Relaxed structures: Pmc21 ScAlN2(110) [wurtzite (10-10)] on Pm-3m SrTiO3(110)

2 cells of ScAlN2(110) on 3 of SrTiO3(110), with [1-10] along [1-11]; the film is strained by −0.4% and −3.1% in the plane and +1.9% along its normal. The learned potential PET-MAD placed the film on the substrate, for up to three pairs of terminations. DFT then relaxed up to 6 Å on each side of the interface, with the rest of the substrate held and the rest of the film rigid, and the same atoms of each slab alone.

The strained slab of Pmc21 ScAlN2(110) [wurtzite (10-10)] alone (28 Al, 56 N and 28 Sc atoms), relaxed in r2SCAN+rVV10:
112
Lattice="3.902 5.5182 0 -7.804 5.5182 0 0 0 32" pbc="T T F"
Sc 1.02 1.783 6.573
Sc -2.883 4.543 6.573
N -0.578 2.986 6.708
N 1.336 5.536 6.727
N -4.481 5.745 6.708
N -2.566 8.294 6.727
Al 2.815 4.603 7.072
Al -1.086 7.361 7.072
N -1.496 5.665 7.541
N -5.398 8.424 7.541
Sc -1.901 1.702 7.639
Sc -5.803 4.461 7.639
Al 0.022 4.535 7.569
Al -3.88 7.295 7.569
N -3.666 2.959 7.747
N -7.568 5.718 7.747
N 0.266 4.351 9.545
N -3.636 7.11 9.545
Sc 1.987 3.034 9.576
Sc -1.915 5.793 9.576
Al -0.08 0.344 9.676
N -1.674 1.336 9.685
Al -3.982 3.103 9.676
N -5.576 4.095 9.685
N -0.579 7.026 10.492
N -4.481 9.785 10.492
Sc -0.976 2.987 10.629
Sc -4.878 5.746 10.629
Al 0.919 5.863 10.552
Al -2.983 8.622 10.552
N -2.775 4.21 10.683
N -6.676 6.969 10.683
Sc 2.923 4.37 12.51
N 1.17 5.661 12.481
Sc -0.979 7.129 12.51
N -2.732 8.421 12.481
Al 0.841 1.623 12.582
N -0.756 2.632 12.636
Al -3.061 4.382 12.582
N -4.658 5.391 12.636
Al -2.063 1.649 13.514
N -3.543 2.817 13.459
Al -5.965 4.408 13.514
N -7.446 5.577 13.459
Sc -0.058 4.293 13.585
N -1.864 5.52 13.614
Sc -3.96 7.052 13.585
N -5.766 8.279 13.614
N -1.796 1.466 15.433
N -5.698 4.225 15.433
Sc -0.043 0.174 15.462
Sc -3.945 2.934 15.462
Al 1.776 2.946 15.535
Al -2.126 5.705 15.535
N 0.18 3.954 15.589
N -3.723 6.714 15.589
N -2.608 4.14 16.412
N -6.51 6.899 16.412
Al -1.128 2.972 16.467
Sc 0.877 5.615 16.537
Al -5.03 5.731 16.467
Sc -3.025 8.375 16.537
N -0.929 6.843 16.567
N -4.83 9.602 16.567
Sc 0.892 1.497 18.415
N -0.861 2.789 18.386
Sc -3.01 4.256 18.415
N -4.763 5.548 18.386
Al 2.711 4.269 18.487
N 1.115 5.277 18.541
Al -1.191 7.028 18.487
N -2.787 8.037 18.541
Al -0.193 4.295 19.419
N -1.673 5.463 19.364
Al -4.094 7.054 19.419
N -5.575 8.222 19.364
Sc 1.812 6.938 19.49
N 0.007 8.166 19.519
Sc -2.09 9.697 19.49
N -3.895 10.925 19.519
N 0.063 4.091 21.318
N -3.839 6.85 21.318
Sc 1.82 2.797 21.365
Sc -2.082 5.556 21.365
Al 3.644 5.57 21.447
Al -0.258 8.329 21.447
N 2.045 6.595 21.508
N -1.857 9.354 21.508
Al 0.707 5.593 22.323
N -0.762 6.768 22.322
Al -3.195 8.353 22.323
N -4.664 9.528 22.322
Sc -1.138 2.746 22.412
Sc -5.04 5.505 22.412
N -2.956 3.934 22.457
N -6.858 6.693 22.457
N 0.942 5.352 24.254
N -2.96 8.111 24.254
Al 0.699 1.345 24.437
Al -3.203 4.104 24.437
Sc 2.727 4.102 24.368
Sc -1.175 6.861 24.368
N -0.881 2.398 24.452
N -4.783 5.157 24.452
Al 1.556 6.97 24.918
Al -2.346 9.729 24.918
N -1.957 5.196 25.316
N -5.859 7.955 25.316
N 0.188 8.052 25.283
N -3.714 10.811 25.283
Sc -0.276 4.071 25.43
Sc -4.178 6.83 25.43
